Relaxed structures: amorphous SiO2/HfO2 with an oxide layer of 50% Ac and 50% Ga

Each slab has the added oxide between SiO2 below and HfO2 above. Learned potentials melted, quenched and relaxed it. DFT then relaxed only its middle, for up to 12 steps.

A slab (Ac4Ga4Hf24O108Si24), relaxed in r2SCAN:
164
Lattice="10.5 0 0 0 10.5 0 0 0 29" pbc="T T F"
O 4.413 2.258 5.117
O 3.94 5.146 5.167
O 2.058 3.404 5.306
O 4.41 7.723 5.421
O 5.436 10.142 5.508
O 2.868 0.084 5.577
O 1.858 6.798 5.576
O 9.622 7.086 5.625
Si 3.628 3.621 5.651
O 0.536 1.276 5.814
O 7.02 7.79 5.782
Si 4.308 0.776 5.865
Si 3.434 6.524 5.903
O 0.703 9.109 5.995
O 10.113 3.799 6.146
Si 5.616 8.594 6.072
Si 0.883 2.815 6.235
O 7.891 5.193 6.255
Si 0.564 7.515 6.253
Si 1.424 10.497 6.314
Si 8.194 6.815 6.376
Si 8.693 3.921 6.92
O 8.135 2.381 6.967
O 3.928 3.719 7.239
O 4.317 1.161 7.457
O 3.536 6.479 7.513
O 5.439 8.671 7.689
O 1.507 2.741 7.751
O 0.491 7.145 7.849
O 1.609 0.13 7.936
O 6.822 0.281 7.985
O 8.406 7.182 7.957
Si 4.563 2.6 8.194
Si 7.302 1.797 8.251
O 6.127 2.892 8.292
O 8.848 4.271 8.48
Si 1.221 1.483 8.738
Si 6.03 9.64 8.839
O 10.119 1.446 8.906
Si 9.74 7.282 8.895
Si 3.444 6.16 9.136
O 2.628 4.786 9.488
O 9.862 8.748 9.558
O 4.106 2.703 9.717
O 5.033 6.044 9.667
O 7.831 1.779 9.791
O 7.159 8.909 9.757
O 4.925 10.144 9.905
Si 8.831 4.63 10.012
O 2.701 7.357 9.977
O 1.758 2.064 10.139
O 9.611 6.098 10.085
Si 9.36 1.797 10.287
Si 2.773 3.376 10.346
O 7.322 4.763 10.591
O 9.557 3.373 10.819
Si 6.037 5.751 10.904
Si 10.04 9.418 11.036
O 9.739 0.521 11.222
Si 7.263 8.575 11.326
O 1.047 9.058 11.431
O 6.933 7.001 11.499
Si 2.339 8.011 11.454
Si 4.754 10.066 11.551
O 2.687 3.761 11.861
O 8.808 8.693 11.882
O 3.618 8.927 11.855
O 5.191 5.272 12.154
O 6.194 9.425 12.155
O 4.636 0.917 12.327
O 1.88 6.892 12.506
Ac 8.839 6.029 13.372
Ga 3.027 3.358 13.559
Si 5.163 5.29 13.811
O 4.747 3.755 14.162
Ga 2.204 6.156 14.153
O 8.498 0.616 14.327
O 2.974 1.738 14.319
O 6.648 5.619 14.368
O 4.028 6.316 14.357
O 1.885 4.386 14.583
Ac 5.404 0.998 14.653
O 9.17 4.144 14.739
O 8.636 7.872 14.813
O 0.607 6.608 15.1
Ga 8.457 9.635 15.322
Hf 8.834 2.29 15.386
O 6.893 2.578 15.572
O 0.318 1.924 15.82
Hf 2.206 1.746 16.106
Ga 9.953 7.559 16.114
O 3.516 0.17 16.268
O 6.92 9.844 16.28
O 10.053 9.337 16.504
Ac 0.383 4.535 16.753
Ac 6.936 4.651 16.834
O 8.871 3.095 17.324
O 2.437 3.295 17.437
O 9.216 6.453 17.442
O 5.078 3.548 17.783
O 2.01 6.021 17.907
O 5.188 6.172 17.864
O 1.745 0.891 17.997
O 5.392 0.968 17.982
O 8.844 0.527 18.116
Hf 3.63 10.267 18.203
Hf 3.661 4.85 18.322
Hf 0.185 10.083 18.35
Hf 6.924 10.147 18.256
O 2.126 8.913 18.487
O 5.07 9.009 18.727
O 7.449 8.351 19.014
O 0.172 3.316 19.241
Hf 8.882 2.271 19.289
Hf 5.448 2.374 19.448
O 7.2 3.339 19.371
Hf 8.91 6.998 19.439
O 10.35 8.443 19.378
Hf 1.851 2.332 19.52
Hf 1.704 7.218 19.466
Hf 5.6 7.246 19.452
O 3.57 0.908 19.906
O 3.54 3.547 19.851
O 3.636 6.354 19.929
O 0.168 0.844 19.974
O 7.063 0.857 19.959
O 0.131 6.013 19.981
O 7.176 6.027 19.952
O 1.873 2.054 21.594
O 5.374 2.052 21.592
O 8.875 2.052 21.592
O 1.873 7.305 21.601
O 5.372 7.303 21.596
O 8.878 7.302 21.599
O 1.875 4.779 21.794
O 5.374 4.778 21.792
O 8.877 4.777 21.792
O 1.876 10.027 21.791
O 5.376 10.026 21.789
O 8.879 10.025 21.791
Hf 0.127 0.642 22.078
Hf 3.626 0.642 22.077
Hf 7.128 0.64 22.076
Hf 0.126 5.893 22.085
Hf 3.625 5.893 22.084
Hf 7.126 5.891 22.083
Hf 1.875 3.305 23.18
Hf 5.375 3.303 23.177
Hf 8.876 3.303 23.178
Hf 1.876 8.558 23.184
Hf 5.376 8.556 23.18
Hf 8.878 8.555 23.182
O 3.627 2.011 23.547
O 7.125 2.011 23.546
O 0.123 2.01 23.55
O 0.125 4.45 23.608
O 3.624 4.451 23.607
O 7.125 4.451 23.605
O 0.124 7.26 23.56
O 3.631 7.262 23.556
O 7.123 7.263 23.551
O 0.128 9.702 23.607
O 3.625 9.704 23.604
O 7.127 9.703 23.603

A slab (Ac4Ga4Hf24O108Si24), relaxed in r2SCAN:
164
Lattice="10.5 0 0 0 10.5 0 0 0 29" pbc="T T F"
O 0.461 9.756 5.046
O 0.655 1.933 5.151
O 9.621 7.134 5.241
O 3.019 0.403 5.478
O 9.746 4.379 5.545
Si 1.363 0.512 5.655
Si 9.87 8.713 5.739
O 8.379 9.39 5.729
Si 10.28 2.947 6.136
Si 9.252 5.818 6.189
O 5.738 10.232 6.158
Si 4.124 10.233 6.536
O 7.651 5.815 6.594
O 3.642 8.702 6.596
O 8.962 2.128 6.674
O 4.944 6.432 6.672
Si 7.14 9.61 6.786
O 2.16 6.698 7.135
O 0.056 8.493 7.192
O 1.25 0.537 7.271
Si 3.674 7.267 7.307
Si 6.43 6.566 7.386
O 6.796 8.162 7.45
O 0.745 3.134 7.451
O 10.139 5.967 7.545
Si 0.728 7.141 7.787
O 7.773 0.113 7.899
O 4.055 0.388 8.029
Si 8.644 1.46 8.126
Si 0.999 1.764 8.308
O 7.592 2.367 8.947
O 6.143 5.999 8.908
O 3.961 7.389 8.902
O 10.037 1.372 8.955
O 1.081 7.159 9.319
Si 3.303 0.587 9.425
O 2.149 1.725 9.389
O 2.853 9.608 9.865
O 7.914 4.549 10.266
Si 7.074 5.916 10.263
O 8.222 7.062 10.259
Si 3.71 8.287 10.283
Si 7.481 3.016 10.403
O 4.272 1.163 10.508
Si 1.03 7.347 10.888
O 5.973 2.95 10.987
O 10.393 8.523 11.035
O 5.108 8.739 11.087
O 7.776 9.389 11.186
O 2.614 7.586 11.316
Si 8.833 8.13 11.31
O 8.495 2.273 11.405
O 0.492 6.025 11.624
O 6.188 5.954 11.631
Si 5.063 1.823 11.703
Si 6.317 9.538 11.914
O 6 0.593 12.203
O 1.803 4.059 12.732
O 0.018 1.401 12.762
Si 9.32 2.471 12.757
O 8.885 7.571 12.833
O 4.14 2.283 12.943
Si 0.551 5.016 12.905
O 9.709 4.044 12.975
Si 5.887 5.415 13.151
O 6.534 3.908 13.378
O 4.298 5.303 13.387
O 6.739 9.073 13.445
O 1.617 9.761 13.586
Ga 3.295 3.795 13.672
Si 0.515 0.354 13.936
O 8.301 2.127 14.035
Ga 8.527 8.846 14.039
O 0.525 5.926 14.248
O 4.254 8.975 14.183
O 6.62 6.342 14.258
Si 6.929 2.877 14.538
O 9.598 10.201 14.504
Ac 2.32 7.648 14.75
Ac 3.58 0.659 15.147
Hf 5.772 8.144 15.06
O 1.022 1.242 15.184
O 5.869 1.896 15.264
O 2.92 3.331 15.426
Ac 8.913 5.583 15.619
O 8.121 8.171 15.708
O 4.415 6.843 15.758
O 7.345 3.683 15.891
O 10.363 3.654 16.239
Ac 9.406 1.442 16.532
O 2.371 9.405 16.517
O 5.655 9.342 16.618
Hf 1.648 3.582 16.962
Ga 5.209 6.038 17.125
Hf 6.008 2.75 17.294
Ga 9.023 8.444 17.344
O 4.729 4.293 17.487
O 1.765 5.452 17.482
O 9.935 6.864 17.511
O 4.399 1.41 17.6
O 6.94 6.267 17.639
O 10.203 9.799 17.561
O 1.075 1.603 17.896
O 7.106 0.924 17.981
Hf 1.612 9.87 18.2
O 7.671 3.335 18.402
O 4.082 6.526 18.5
Hf 5.983 9.699 18.494
O 7.799 8.67 18.691
Hf 0.592 6.104 19.037
O 3.809 9.719 18.965
O 0.281 4.064 19.116
O 1.63 8.098 19.162
O 2.75 3.099 19.343
Hf 4.11 4.64 19.472
Hf 3.961 1.384 19.556
O 5.399 2.924 19.556
Hf 7.322 6.823 19.571
Hf 7.441 1.973 19.731
Hf 0.678 2.295 19.779
O 5.667 8.171 19.827
Hf 3.626 7.826 19.852
O 9.351 1.33 19.97
O 9.176 6.112 20.096
O 5.827 0.539 20.192
O 2.071 0.651 20.152
O 2.447 5.815 20.233
O 5.791 5.568 20.254
O 0.497 1.881 21.84
O 3.994 1.882 21.837
O 7.495 1.883 21.837
O 0.499 7.134 21.833
O 3.997 7.133 21.835
O 7.499 7.134 21.834
O 0.493 4.606 22.034
O 3.997 4.606 22.033
O 7.494 4.606 22.032
O 0.496 9.854 22.033
O 3.996 9.855 22.03
O 7.498 9.857 22.032
Hf 2.246 0.469 22.321
Hf 5.747 0.47 22.319
Hf 9.248 0.471 22.323
Hf 2.245 5.719 22.317
Hf 5.746 5.721 22.319
Hf 9.244 5.72 22.32
Hf 0.495 3.133 23.424
Hf 3.995 3.133 23.422
Hf 7.493 3.133 23.422
Hf 0.496 8.381 23.421
Hf 3.996 8.384 23.419
Hf 7.497 8.384 23.419
O 2.246 1.838 23.794
O 5.745 1.837 23.792
O 9.247 1.839 23.794
O 2.245 4.279 23.845
O 5.745 4.279 23.846
O 9.242 4.279 23.848
O 2.245 7.088 23.788
O 5.748 7.089 23.79
O 9.246 7.088 23.791
O 2.247 9.529 23.847
O 5.745 9.53 23.844
O 9.245 9.53 23.849

A slab (Ac4Ga4Hf24O108Si24), relaxed in r2SCAN:
164
Lattice="10.5 0 0 0 10.5 0 0 0 29" pbc="T T F"
O 3.448 8.718 5.06
O 0.634 7.739 5.214
O 6.03 9.548 5.189
O 8.596 8.468 5.548
O 4.009 0.845 5.656
O 7.993 0.663 5.821
Si 2.166 7.961 5.785
Si 4.506 9.771 5.771
O 9.42 3.087 5.939
O 9.349 5.873 6.031
O 2.666 6.396 6.012
Si 7.485 9.611 5.962
O 3.148 3.468 6.123
Si 9.773 7.464 6.104
O 10.472 0.589 6.205
Si 9.185 1.55 6.499
Si 3.411 1.947 6.718
Si 9.834 4.478 6.745
Si 2.521 4.906 6.72
O 0.948 4.583 6.893
O 1.863 9.152 6.9
Si 1.078 0.036 7.261
O 2.069 1.305 7.377
O 4.611 9.432 7.368
O 7.209 9.273 7.525
O 10.144 7.732 7.681
O 4.399 2.02 8.016
O 8.902 1.745 8.099
O 3.348 5.159 8.077
O 9.188 4.302 8.233
Si 5.838 8.989 8.323
O 0.243 10.16 8.601
O 5.655 7.423 8.711
Si 10.243 8.669 8.957
Si 9.125 2.962 9.131
Si 2.986 4.887 9.647
Si 4.143 2.136 9.696
O 5.928 9.768 9.74
O 8.871 8.747 9.804
O 3.023 3.302 9.867
O 0.882 8.046 9.905
O 10.425 2.666 10.055
O 7.937 3.28 10.147
Si 5.626 6.564 10.076
O 1.51 5.262 10.217
O 3.501 0.763 10.309
O 6.971 5.717 10.268
O 4.205 5.784 10.318
O 5.303 2.663 10.73
O 9.088 0.614 10.94
Si 7.88 4.608 11.075
Si 8.872 9.556 11.223
O 1.188 0.787 11.314
Si 10.326 1.604 11.287
O 9.433 5.211 11.264
O 5.559 7.665 11.299
Si 5.973 9.279 11.291
Si 0.996 8.318 11.488
Si 2.686 0.253 11.64
Si 0.566 5.375 11.572
O 2.408 9.096 11.75
O 7.46 9.314 11.927
O 1.21 6.85 12.12
O 10.148 8.996 12.07
O 4.939 10.039 12.185
Si 5.492 3.286 12.299
O 6.965 4.089 12.316
O 9.971 2.296 12.683
O 4.36 4.404 12.71
O 1.02 4.459 12.811
O 2.97 0.76 13.137
Ac 3.802 6.982 13.101
O 5.304 2.103 13.39
O 9.676 6.529 13.815
Hf 4.728 0.113 14.194
Ac 2.869 2.979 14.244
Si 9.752 2.108 14.294
Ga 10.433 5.021 14.374
O 4.856 8.679 14.469
O 8.601 1.037 14.573
O 0.701 1.646 14.922
O 9.405 3.573 14.931
Ga 9.826 7.86 15.048
O 0.599 9.217 15.11
O 3.814 6.426 15.318
O 8.141 8.593 15.446
O 1.366 4.59 15.472
O 6.001 0.486 15.694
O 3.355 0.548 15.887
Hf 7.95 10.393 16.062
Hf 1.225 0.149 16.261
O 10.281 6.759 16.446
O 3.887 3.712 16.452
Hf 2.837 5.372 16.601
Ac 5.649 7.43 16.823
O 9.705 0.381 17.042
Hf 4.794 0.355 17.529
Ac 10.223 3.878 17.653
O 6.697 9.725 17.712
O 1.291 1.899 17.782
O 6.448 5.144 17.752
O 4.089 9.01 17.861
O 1.258 9.248 17.946
O 5.752 2.155 18.072
Ga 4.99 3.93 18.068
O 1.481 5.737 18.111
O 4.069 5.954 18.078
Hf 0.018 7.346 18.312
Ga 10.133 10.493 18.846
O 9.223 5.966 18.874
O 9.235 8.795 18.903
O 8.383 3.486 19.029
O 3.476 0.611 19.138
O 3.495 3.777 19.28
Hf 7.43 5.399 19.481
Hf 2.679 9.175 19.503
O 8.549 0.646 19.555
Hf 7.114 2.099 19.628
Hf 2.181 2.22 19.554
Hf 7.396 9.292 19.605
Hf 2.748 5.84 19.721
O 6.696 7.371 19.697
O 0.911 3.744 20.019
O 1.143 7.402 20.03
O 0.979 0.348 20.067
O 6.079 0.288 20.1
O 6.11 3.89 20.131
O 3.655 7.539 20.072
O 2.129 2.127 21.709
O 7.379 2.117 21.709
O 2.132 5.615 21.703
O 7.381 5.619 21.706
O 2.131 9.118 21.708
O 7.382 9.113 21.709
O 4.854 2.116 21.902
O 10.102 2.122 21.9
O 4.856 5.616 21.899
O 10.105 5.619 21.896
O 4.856 9.116 21.9
O 10.107 9.122 21.902
Hf 0.72 0.372 22.192
Hf 5.97 0.366 22.193
Hf 0.722 3.87 22.19
Hf 5.971 3.868 22.192
Hf 0.723 7.368 22.187
Hf 5.974 7.366 22.192
Hf 3.386 2.118 23.291
Hf 8.636 2.119 23.293
Hf 3.387 5.616 23.288
Hf 8.639 5.617 23.29
Hf 3.387 9.115 23.29
Hf 8.637 9.117 23.291
O 2.093 0.374 23.662
O 4.533 0.365 23.715
O 7.343 0.367 23.662
O 9.784 0.37 23.718
O 2.094 3.874 23.665
O 4.536 3.867 23.716
O 7.345 3.871 23.662
O 9.787 3.869 23.715
O 2.095 7.367 23.659
O 4.536 7.366 23.716
O 7.346 7.368 23.666
O 9.787 7.367 23.712

A slab (Ac4Ga4Hf24O108Si24), relaxed in r2SCAN:
164
Lattice="10.5 0 0 0 10.5 0 0 0 29" pbc="T T F"
O 0.962 0.732 5.213
O 6.463 9.793 5.159
O 8.982 10.395 5.22
O 3.79 0.089 5.441
O 8.366 7.775 5.397
O 9.45 2.54 5.461
O 7.145 3.904 5.54
Si 7.912 9.303 5.738
Si 9.97 1.032 5.82
O 9.337 5.275 5.77
O 4.889 5.607 5.843
O 4.597 8.189 5.888
Si 5.062 9.721 5.997
Si 2.286 0.317 6.077
O 4.737 3.018 6.083
Si 8.681 3.822 6.108
Si 5.747 4.28 6.275
Si 9.066 6.73 6.452
Si 4.341 6.861 6.748
O 0.046 7.358 6.782
O 1.889 9.407 6.789
O 2.49 1.681 6.95
O 2.732 6.909 7.094
Si 3.699 2.698 7.273
Si 1.471 7.931 7.346
O 9.979 0.842 7.436
O 7.829 9.237 7.372
O 5.452 10.163 7.536
O 8.748 3.639 7.728
O 8.011 6.479 7.712
O 3.157 4.156 7.813
O 6.177 4.528 7.826
O 5.326 6.929 8.058
Si 6.609 5.971 8.432
Si 6.807 9.943 8.427
O 4.516 2.015 8.492
O 0.675 4.201 8.452
O 7.864 0.663 8.868
Si 9.477 0.812 8.946
Si 9.738 3.692 8.994
O 1.317 8.194 8.954
Si 2.143 3.975 9.08
O 2.675 10.423 9.082
Si 3.387 1.312 9.511
O 2.216 2.435 9.61
O 9.772 2.228 9.691
O 10.459 10.274 9.694
Si 1.459 9.572 9.819
O 6.705 6.017 10.003
O 6.378 9.649 9.988
O 9.292 4.671 10.187
O 2.477 4.858 10.337
O 3.91 1.016 11.009
O 6.668 1.741 11.099
O 2.927 7.232 11.181
Si 6.985 0.126 11.257
O 1.733 9.675 11.4
Si 9.655 5.294 11.623
Si 2.212 5.894 11.558
Si 6.84 5.913 11.598
O 8.511 10.306 11.644
O 0.562 6.035 11.67
O 8.445 6.356 11.896
O 6.829 4.34 11.959
Si 6.309 2.849 12.26
Si 3.658 1.801 12.423
O 4.688 3.051 12.391
O 6.027 6.979 12.439
Ac 3.991 8.721 12.519
Ac 0.13 0.641 12.601
O 6.208 10.055 12.581
O 2.186 2.431 12.679
O 9.552 4.183 12.822
O 2.759 5.34 12.982
O 4.026 0.72 13.548
Ac 8.078 8.324 13.499
O 6.83 2.218 13.638
Ga 2.371 3.864 13.903
O 10.273 9.216 13.877
Si 9.687 4.423 14.436
Hf 5.886 0.664 14.516
O 0.759 4.213 14.777
O 9.183 5.873 14.919
O 3.204 8.609 14.858
O 0.68 1.101 14.997
O 6.14 9.194 15.119
O 9.154 3.216 15.351
O 2.819 3.168 15.541
O 7.594 0.775 15.782
O 8.473 8.19 15.915
O 4.977 1.445 16.036
Ac 0.871 9.344 16.005
Hf 0.728 2.583 16.237
O 5.553 6.457 16.224
Hf 4.448 8.078 16.261
Ga 8.054 2.367 16.615
Ga 9.143 6.642 16.612
Hf 7.498 9.592 16.885
Hf 3.839 2.472 17.131
O 6.704 3.447 17.139
O 2.997 7.177 17.303
O 2.152 1.328 17.436
O 9.695 2.071 17.537
O 5.22 9.56 17.455
O 9.395 10.026 17.484
Hf 5.989 5.182 17.649
O 0.069 7.29 17.584
O 1.201 4.162 17.722
O 7.905 6.073 17.808
O 4.044 4.431 17.865
Ga 2.519 5.557 17.95
O 7.355 0.831 18.586
O 4.402 1.431 18.924
O 7.099 8.744 18.879
O 1.487 9.448 18.957
Hf 9.232 0.663 19.116
Hf 5.658 10.338 19.174
Hf 2.583 0.534 19.437
O 5.978 5.948 19.533
Hf 0.552 7.695 19.473
O 1.644 5.893 19.599
Hf 7.606 6.999 19.632
Hf 0.739 3.868 19.701
O 1.878 2.365 19.88
O 9.709 2.522 20.027
O 9.505 6.216 20.006
O 9.614 9.281 20.037
O 4.063 9.584 20.05
O 2.809 0.668 21.633
O 8.062 0.674 21.619
O 2.81 4.157 21.64
O 8.062 4.17 21.619
O 2.812 7.656 21.632
O 8.064 7.668 21.616
O 0.087 0.67 21.828
O 5.333 0.67 21.817
O 0.088 4.168 21.831
O 5.335 4.168 21.822
O 0.09 7.67 21.823
O 5.336 7.666 21.813
Hf 4.215 2.418 22.119
Hf 9.471 2.42 22.111
Hf 4.217 5.916 22.118
Hf 9.473 5.92 22.107
Hf 4.219 9.416 22.11
Hf 9.474 9.42 22.108
Hf 1.555 0.666 23.219
Hf 6.803 0.67 23.201
Hf 1.553 4.165 23.224
Hf 6.806 4.17 23.204
Hf 1.554 7.665 23.217
Hf 6.806 7.669 23.199
O 0.402 2.417 23.648
O 2.846 2.41 23.597
O 5.654 2.42 23.638
O 8.093 2.424 23.576
O 0.402 5.92 23.644
O 2.845 5.914 23.592
O 5.655 5.923 23.638
O 8.094 5.924 23.571
O 0.403 9.418 23.645
O 2.846 9.411 23.581
O 5.655 9.42 23.631
O 8.093 9.42 23.569

A slab (Ac4Ga4Hf24O108Si24), relaxed in r2SCAN:
164
Lattice="10.5 0 0 0 10.5 0 0 0 29" pbc="T T F"
O 3.967 4.629 5.024
O 3.258 1.998 5.26
O 1.226 3.705 5.316
O 4.621 7.228 5.357
Si 2.859 3.557 5.62
O 6.643 5.344 5.687
Si 5.016 5.669 5.771
O 6.356 9.007 6.022
O 9.648 1.973 6.088
O 9.304 4.615 6.068
O 8.404 7.239 6.125
O 3.869 9.921 6.076
O 8.76 9.915 6.249
Si 10.417 3.417 6.298
Si 4.815 8.59 6.292
Si 3.644 0.997 6.506
Si 8.084 5.656 6.452
Si 7.81 8.662 6.654
Si 8.967 0.831 7.037
O 5.014 1.647 7.095
O 2.965 3.715 7.231
O 4.716 5.544 7.349
O 2.458 1.23 7.649
O 7.546 1.38 7.595
O 0.539 3.223 7.817
O 4.599 8.04 7.821
O 2.336 6.853 8.005
O 8.011 5.58 8.081
Si 6.07 1.26 8.242
Si 2.073 2.758 8.183
Si 3.93 6.607 8.247
O 9.85 0.458 8.331
O 7.625 8.585 8.287
O 5.637 10.237 8.611
O 10.43 6.488 8.805
O 0.984 8.976 8.896
Si 1.226 7.398 9.096
Si 9.017 5.885 9.351
Si 6.547 9.133 9.37
O 5.858 2.264 9.457
Si 0.332 10.369 9.462
O 2.616 3.3 9.672
O 4.034 5.755 9.664
O 1.406 0.916 10.024
O 9.415 4.511 10.168
O 8.326 6.934 10.342
O 5.611 8.134 10.252
Si 3.494 4.456 10.456
O 7.259 10.081 10.492
O 1.742 7.234 10.638
O 9.808 10.128 10.724
Si 5.966 2.677 10.998
O 7.346 3.396 11.216
O 4.622 3.554 11.263
O 3.695 9.714 11.391
Si 8.917 3.684 11.464
O 9.681 2.247 11.619
Si 4.772 8.562 11.609
O 2.634 5.031 11.708
Ac 2.757 1.222 11.909
O 5.798 1.325 11.925
Si 9.597 0.633 11.959
Si 2.458 6.668 11.974
Si 6.783 10.489 11.977
Ga 8.316 7.275 12.085
O 4.026 7.226 12.164
O 5.962 9.231 12.588
O 8.156 0.411 12.723
O 9.023 4.599 12.815
O 6.969 6.281 12.797
O 0.377 0.271 12.895
O 9.406 8.049 13.165
O 1.828 6.838 13.407
Si 7.665 5.118 13.684
O 6.708 3.875 13.896
O 2.064 1.225 14.413
Si 0.666 0.383 14.515
Ac 3.961 5.796 14.874
O 9.918 1.31 15.068
O 8.187 5.82 15.1
Ac 0.053 7.329 15.11
O 4.551 1.813 15.297
O 5.418 7.494 15.432
O 0.919 9.577 15.384
Ac 6.662 2.36 15.69
Ga 2.951 1.769 16.03
O 1.797 5.698 16.012
Hf 7.085 7.188 16.245
O 5.368 4.471 16.284
O 8.499 8.573 16.305
O 1.546 2.972 16.46
Ga 0.039 1.968 16.611
O 2.819 0.786 17.609
O 7.285 0.633 17.654
Hf 1.805 4.758 17.711
O 10.419 0.467 17.806
O 3.597 5.885 17.828
O 9.738 2.938 17.887
O 10.267 5.562 17.938
O 7.128 5.912 17.88
O 0.056 8.398 18.012
O 6.592 8.5 18.005
O 6.924 3.283 18.092
O 3.449 3.362 18.056
O 3.453 8.688 18.122
Hf 8.638 9.671 18.063
Hf 5.126 4.49 18.259
Hf 1.63 9.72 18.326
Hf 8.608 4.536 18.525
Ga 5.084 9.501 18.526
O 5.079 0.67 19.238
Hf 6.918 1.728 19.44
Hf 3.266 1.916 19.449
O 1.709 5.935 19.493
Hf 10.453 7.014 19.5
Hf 3.425 7.081 19.5
Hf 10.342 1.768 19.597
Hf 6.896 7.125 19.605
O 5.223 5.933 19.739
O 1.591 0.56 19.815
O 8.654 0.613 19.759
O 8.596 8.45 19.798
O 1.522 3.107 19.861
O 5.122 3.082 19.966
O 8.645 5.931 19.951
O 1.66 8.397 19.99
O 8.637 3.18 20.058
O 5.154 8.421 20.071
O 10.374 2.003 21.647
O 10.377 7.253 21.648
O 3.379 2.004 21.652
O 6.876 2.006 21.65
O 3.378 7.254 21.65
O 6.872 7.254 21.652
O 3.38 4.531 21.843
O 6.873 4.531 21.845
O 10.378 4.529 21.843
O 3.379 9.78 21.844
O 6.875 9.782 21.842
O 10.377 9.78 21.843
Hf 1.629 3.415 22.131
Hf 5.126 3.413 22.135
Hf 8.626 3.415 22.132
Hf 1.627 8.666 22.129
Hf 5.127 8.664 22.133
Hf 8.626 8.666 22.132
Hf 3.379 0.75 23.235
Hf 6.878 0.751 23.234
Hf 10.378 0.753 23.232
Hf 3.379 6 23.234
Hf 6.876 5.999 23.236
Hf 10.378 6 23.231
O 1.623 2.046 23.604
O 5.131 2.044 23.61
O 8.629 2.045 23.607
O 1.624 7.294 23.601
O 5.127 7.293 23.608
O 8.629 7.292 23.602
O 5.125 4.85 23.665
O 1.63 4.852 23.658
O 8.626 4.851 23.658
O 1.629 10.105 23.656
O 5.128 10.101 23.661
O 8.626 10.102 23.658

A slab (Ac4Ga4Hf24O108Si24), relaxed in r2SCAN:
164
Lattice="10.5 0 0 0 10.5 0 0 0 30" pbc="T T F"
O 2.502 4.258 5.493
O 5.231 5.897 5.715
O 10.445 3.09 5.911
Si 3.899 4.96 6.142
O 7.493 2.953 6.337
O 7.966 6.501 6.372
Si 1.437 3.488 6.506
O 4.702 3.563 6.47
Si 9.06 3.06 6.852
Si 6.396 6.218 6.859
O 0.376 6.528 6.885
O 3.147 6.063 7.115
O 2.119 2.193 7.17
Si 6.14 3.351 7.219
Si 9.309 6.097 7.255
O 9.16 4.525 7.496
O 5.918 7.503 7.715
O 6.425 4.864 7.796
Si 1.668 5.991 7.805
O 9.197 1.808 7.885
O 1.319 4.409 7.866
O 5.834 2.175 8.289
O 3.481 0.656 8.535
O 5.696 10.062 8.453
Si 2.323 1.757 8.723
O 9.209 6.753 8.703
Si 6.169 8.598 8.874
Si 5.029 0.92 8.953
O 7.749 8.847 9.066
O 0.892 1.212 9.244
O 1.892 6.64 9.285
Si 9.854 1.72 9.368
O 2.974 2.809 9.775
Si 8.652 7.741 9.918
O 9.866 3.215 9.953
O 8.999 0.785 10.345
O 5.491 8.225 10.305
O 4.907 1.225 10.585
Si 1.513 6.054 10.713
O 9.656 8.749 10.792
O 10.498 5.55 10.886
O 7.861 6.809 10.951
Si 3.749 2.262 11.105
O 4.698 5.916 11.131
Si 9.642 4.183 11.208
O 8.062 4.476 11.447
O 2.373 4.855 11.373
Si 9.342 10.198 11.544
Si 5.343 7.322 11.623
O 1.725 7.267 11.762
O 4.511 3.433 11.91
O 2.587 1.747 12.117
Si 3.862 4.912 12.09
O 2.441 9.743 12.124
O 0.184 0.375 12.28
Si 7.713 5.889 12.438
O 10.136 3.551 12.606
O 4.241 8.057 12.59
Si 2.651 8.261 12.645
O 8.2 10.401 12.636
Si 1.715 0.545 12.732
O 6.386 6.944 12.809
Ac 7.783 2.256 13.113
O 9.089 6.365 13.233
O 7.045 4.722 13.518
O 3.606 5.392 13.582
Ac 0.659 5.601 13.742
O 2.217 7.917 14.154
O 1.849 0.574 14.386
O 8.926 2.4 15.213
O 6.274 2.65 15.165
Ac 4.481 6.977 15.219
O 4.379 0.41 15.31
Ga 6.804 4.392 15.276
O 0.576 3.906 15.498
Si 2.923 1.032 15.58
O 3.122 2.595 15.801
O 8.607 4.962 15.791
O 10.229 6.91 15.79
O 7.662 7.752 15.826
Si 9.58 3.538 16.053
Ac 1.034 8.893 16.065
Si 8.739 6.59 16.25
Ga 5.526 1.497 16.308
O 2.968 5.321 16.364
O 6.032 5.449 16.541
Ga 2.047 3.768 16.607
Ga 7.872 9.343 16.708
O 6.602 0.089 16.94
O 9.522 10.127 16.881
O 2.299 0.404 16.955
O 2.857 7.754 16.986
O 9.777 3.551 17.631
O 8.635 6.571 17.887
O 5.218 1.894 18.15
Hf 2.942 6.102 18.215
O 1.655 4.04 18.447
O 4.82 7.082 18.389
Hf 6.129 5.503 18.583
O 0.942 6.495 18.62
O 4.403 4.561 18.735
O 0.984 9.217 18.692
O 7.896 9.19 18.662
O 7.855 4.443 18.949
Hf 9.843 5.201 18.858
O 4.499 9.776 18.904
Hf 9.745 10.484 18.867
Hf 2.594 0.069 18.955
Hf 6.319 0.298 19.04
O 8.282 1.321 19.184
O 0.713 1.264 19.269
O 3.027 1.702 20.015
Hf 4.571 3.027 20.084
Hf 4.626 8.142 20.149
Hf 1.338 2.957 20.156
O 6.448 6.871 20.17
O 2.898 6.978 20.18
Hf 1.042 7.857 20.204
Hf 7.837 2.962 20.264
Hf 8.075 7.959 20.288
O 9.693 6.743 20.396
O 6.167 1.723 20.483
O 9.907 3.874 20.532
O 9.749 9.386 20.641
O 6.193 4.221 20.7
O 2.682 9.399 20.685
O 6.35 9.416 20.702
O 2.858 4.107 20.785
O 1.048 2.968 22.336
O 4.545 2.968 22.336
O 8.048 2.971 22.335
O 1.049 8.219 22.338
O 4.547 8.219 22.339
O 8.051 8.22 22.338
O 1.052 0.244 22.532
O 4.551 0.244 22.532
O 8.052 0.245 22.529
O 1.054 5.496 22.532
O 4.552 5.495 22.532
O 8.053 5.497 22.53
Hf 2.802 4.38 22.822
Hf 6.303 4.381 22.82
Hf 9.802 4.382 22.82
Hf 2.801 9.631 22.823
Hf 6.301 9.632 22.821
Hf 9.801 9.632 22.822
Hf 1.052 1.717 23.92
Hf 4.553 1.717 23.92
Hf 8.053 1.718 23.918
Hf 1.054 6.967 23.922
Hf 4.554 6.965 23.922
Hf 8.054 6.966 23.921
O 2.803 0.569 24.346
O 6.304 0.57 24.345
O 9.802 0.57 24.346
O 2.798 3.01 24.295
O 6.299 3.011 24.291
O 9.799 3.011 24.291
O 2.805 5.818 24.347
O 6.305 5.82 24.346
O 9.803 5.82 24.346
O 2.799 8.26 24.297
O 6.3 8.261 24.294
O 9.802 8.261 24.295
